Relaxed structures: Zr6RuBi2

In Zr6RuBi2, one Zr atom in 18 (13-fold site) was replaced by Sc, Ti or Ta. All runs used one cell of 27 atoms, in which the atoms and the lattice relaxed.

Sc substituting for Zr (13-fold site) in Zr6RuBi2 (P31m), 1 in 18, relaxed in r2SCAN:
27
Lattice="-3.9556 -6.945 -3.7056 -3.9556 6.945 -3.7056 7.917 0 -3.7119" pbc="T T T"
Zr -1.877 0 -9.278
Zr 0.906 -1.644 -9.215
Zr 0.906 1.644 -9.215
Ru -7.637 0 -7.466
Zr 2.42 -4.221 -7.405
Zr -1.575 -2.732 -7.395
Sc -4.843 0 -7.432
Zr -1.575 2.732 -7.395
Zr 2.42 4.221 -7.405
Ru -0.016 0 -7.321
Zr 3.171 0 -7.31
Bi -0.001 -4.65 -5.568
Bi 3.981 -2.358 -5.554
Bi -4.008 -2.302 -5.561
Bi -4.008 2.302 -5.561
Bi 3.981 2.358 -5.554
Bi -0.001 4.65 -5.568
Zr 0.974 -1.713 -5.53
Zr -1.958 0 -5.527
Zr 0.974 1.713 -5.53
Ru -0.004 0 -3.759
Zr 3.202 0 -3.799
Zr -1.6 -2.764 -3.737
Zr -1.6 2.764 -3.737
Zr 0.927 -1.703 -1.94
Zr -1.922 0 -1.865
Zr 0.927 1.703 -1.94

Sc substituting for Zr (13-fold site) in Zr6RuBi2 (P31m), 1 in 18, relaxed in PBEsol:
27
Lattice="-3.9402 -6.8777 -3.6381 -3.9402 6.8777 -3.6381 7.8816 0 -3.6394" pbc="T T T"
Zr 0.938 -1.666 -9.078
Zr -1.899 0 -9.128
Zr 0.938 1.666 -9.078
Zr 2.397 -4.156 -7.279
Zr -1.554 -2.71 -7.268
Ru -7.763 0 -7.318
Sc -4.813 0 -7.29
Zr -1.554 2.71 -7.268
Zr 2.397 4.156 -7.279
Ru -0.025 0 -7.247
Zr 3.134 0 -7.226
Bi 0.005 -4.593 -5.455
Bi -3.961 -2.273 -5.467
Bi 3.946 -2.311 -5.452
Bi -3.961 2.273 -5.467
Bi 3.946 2.311 -5.452
Bi 0.005 4.593 -5.455
Zr 0.962 -1.684 -5.442
Zr -1.925 0 -5.434
Zr 0.962 1.684 -5.442
Zr 3.144 0 -3.677
Zr -1.576 -2.721 -3.646
Ru 0.002 0 -3.63
Zr -1.576 2.721 -3.646
Zr 0.951 -1.707 -1.852
Zr 0.951 1.707 -1.852
Zr -1.934 0 -1.809

Sc substituting for Zr (13-fold site) in Zr6RuBi2 (P31m), 1 in 18, relaxed in HSE06:
27
Lattice="-3.9358 -6.9369 -3.6902 -3.9358 6.9369 -3.6902 7.8809 0 -3.7001" pbc="T T T"
Zr 0.881 -1.618 -9.181
Zr -1.86 0 -9.195
Zr 0.881 1.618 -9.181
Ru -7.545 0 -7.46
Zr 2.416 -4.237 -7.374
Zr -1.57 -2.724 -7.354
Sc -4.825 0 -7.407
Zr -1.57 2.724 -7.354
Zr 2.416 4.237 -7.374
Ru 0.012 0 -7.262
Zr 3.157 0 -7.245
Bi 0.006 -4.644 -5.556
Bi 0.006 4.644 -5.556
Bi 3.969 -2.374 -5.535
Bi -4.003 -2.307 -5.529
Zr 0.976 -1.719 -5.484
Zr -1.963 0 -5.509
Zr 0.976 1.719 -5.484
Bi -4.003 2.307 -5.529
Bi 3.969 2.374 -5.535
Ru -0.023 0 -3.762
Zr 3.215 0 -3.82
Zr -1.595 -2.768 -3.737
Zr -1.595 2.768 -3.737
Zr 0.919 -1.697 -1.961
Zr 0.919 1.697 -1.961
Zr -1.913 0 -1.886

Ti substituting for Zr (13-fold site) in Zr6RuBi2 (P31m), 1 in 18, relaxed in r2SCAN:
27
Lattice="-3.9862 -6.8984 -3.6648 -3.9862 6.8984 -3.6648 7.9726 0 -3.6651" pbc="T T T"
Zr 0.973 -1.676 -9.186
Zr -1.926 0 -9.155
Zr 0.973 1.676 -9.186
Zr 2.401 -4.146 -7.33
Zr -1.561 -2.755 -7.316
Ru -7.91 0 -7.343
Ti -4.882 0 -7.346
Ru 0.017 0 -7.335
Zr 3.163 0 -7.321
Zr -1.561 2.755 -7.316
Zr 2.401 4.146 -7.33
Bi 0.003 -4.634 -5.46
Bi -4.004 -2.264 -5.533
Bi 3.987 -2.296 -5.497
Zr 0.966 -1.678 -5.483
Zr -1.936 0 -5.529
Zr 0.966 1.678 -5.483
Bi -4.004 2.264 -5.533
Bi 3.987 2.296 -5.497
Bi 0.003 4.634 -5.46
Zr -1.594 -2.716 -3.678
Ru -0.024 0 -3.651
Zr 3.167 0 -3.66
Zr -1.594 2.716 -3.678
Zr 0.979 -1.689 -1.823
Zr -1.94 0 -1.807
Zr 0.979 1.689 -1.823

Ti substituting for Zr (13-fold site) in Zr6RuBi2 (P31m), 1 in 18, relaxed in PBEsol:
27
Lattice="-3.9559 -6.8402 -3.6097 -3.9559 6.8402 -3.6097 7.9118 0 -3.6097" pbc="T T T"
Zr 0.974 -1.673 -9.047
Zr -1.921 0 -9.015
Zr 0.974 1.673 -9.047
Zr 2.387 -4.121 -7.221
Zr -1.544 -2.726 -7.205
Ru -7.866 0 -7.232
Ti -4.852 0 -7.229
Ru 0.017 0 -7.224
Zr 3.131 0 -7.217
Zr -1.544 2.726 -7.205
Zr 2.387 4.121 -7.221
Bi -3.973 -2.247 -5.452
Bi -3.973 2.247 -5.452
Bi 0.003 -4.597 -5.375
Bi 3.955 -2.276 -5.414
Zr 0.965 -1.676 -5.404
Zr -1.931 0 -5.441
Zr 0.965 1.676 -5.404
Bi 3.955 2.276 -5.414
Bi 0.003 4.597 -5.375
Zr -1.579 -2.686 -3.623
Ru -0.013 0 -3.595
Zr 3.131 0 -3.603
Zr -1.579 2.686 -3.623
Zr 0.977 -1.685 -1.793
Zr -1.938 0 -1.788
Zr 0.977 1.685 -1.793

Ti substituting for Zr (13-fold site) in Zr6RuBi2 (P31m), 1 in 18, relaxed in HSE06 (doubtful: this method may have relaxed the cell to another structure than the given one):
27
Lattice="-3.9278 -6.9078 -3.6778 -3.9278 6.9078 -3.6778 7.8691 0 -3.6926" pbc="T T T"
Zr 0.894 -1.625 -9.141
Zr -1.84 0 -9.107
Zr 0.894 1.625 -9.141
Ru -7.44 0 -7.432
Ti -4.954 0 -7.392
Zr 2.419 -4.231 -7.347
Zr -1.552 -2.753 -7.314
Zr -1.552 2.753 -7.314
Zr 2.419 4.231 -7.347
Ru 0.031 0 -7.235
Zr 3.149 0 -7.25
Bi 0.011 -4.671 -5.5
Bi -4.013 -2.277 -5.544
Bi 3.972 -2.345 -5.521
Zr 0.977 -1.726 -5.466
Zr -1.976 0 -5.527
Zr 0.977 1.726 -5.466
Bi -4.013 2.277 -5.544
Bi 3.972 2.345 -5.521
Bi 0.011 4.671 -5.5
Ru -0.031 0 -3.772
Zr 3.204 0 -3.786
Zr -1.604 -2.754 -3.75
Zr -1.604 2.754 -3.75
Zr 0.93 -1.699 -1.969
Zr 0.93 1.699 -1.969
Zr -1.885 0 -1.898

Ta substituting for Zr (13-fold site) in Zr6RuBi2 (P31m), 1 in 18, relaxed in r2SCAN:
27
Lattice="-3.9899 -6.8954 -3.6544 -3.9899 6.8954 -3.6544 7.9803 0 -3.655" pbc="T T T"
Ru -0.033 0 -10.943
Zr 0.995 -1.689 -9.192
Zr 0.995 1.689 -9.192
Zr -1.963 0 -9.102
Ru 0.052 0 -7.359
Zr 2.388 -4.143 -7.316
Zr -1.566 -2.762 -7.295
Ta -4.864 0 -7.311
Zr 3.159 0 -7.341
Zr -1.566 2.762 -7.295
Zr 2.388 4.143 -7.316
Bi 0.006 -4.614 -5.451
Bi -3.988 -2.282 -5.507
Bi 3.979 -2.28 -5.486
Zr 0.956 -1.662 -5.486
Zr -1.938 0 -5.527
Zr 0.956 1.662 -5.486
Bi -3.988 2.282 -5.507
Bi 3.979 2.28 -5.486
Bi 0.006 4.614 -5.451
Zr -2.995 -5.222 -5.421
Zr -2.995 5.222 -5.421
Zr -1.58 -2.709 -3.662
Zr -1.58 2.709 -3.662
Ru 0.016 0 -3.624
Zr 3.153 0 -3.623
Zr -1.942 0 -1.819

Ta substituting for Zr (13-fold site) in Zr6RuBi2 (P31m), 1 in 18, relaxed in PBEsol:
27
Lattice="-3.9618 -6.8379 -3.6012 -3.9618 6.8379 -3.6012 7.9237 0 -3.6013" pbc="T T T"
Ru -0.005 0 -10.785
Zr 0.992 -1.684 -9.039
Zr -1.951 0 -8.977
Zr 0.992 1.684 -9.039
Zr 2.382 -4.116 -7.204
Zr -1.549 -2.733 -7.193
Ta -4.865 0 -7.206
Ru 0.028 0 -7.237
Zr 3.128 0 -7.232
Zr -1.549 2.733 -7.193
Zr 2.382 4.116 -7.204
Zr -2.972 -5.168 -5.362
Bi 0.005 -4.578 -5.369
Bi -3.962 -2.264 -5.43
Bi 3.957 -2.261 -5.405
Zr 0.965 -1.665 -5.405
Zr -1.939 0 -5.444
Zr 0.965 1.665 -5.405
Bi -3.962 2.264 -5.43
Bi 3.957 2.261 -5.405
Bi 0.005 4.578 -5.369
Zr -2.972 5.168 -5.362
Zr -1.568 -2.677 -3.61
Ru -0.004 0 -3.585
Zr 3.122 0 -3.571
Zr -1.568 2.677 -3.61
Zr -1.934 0 -1.783
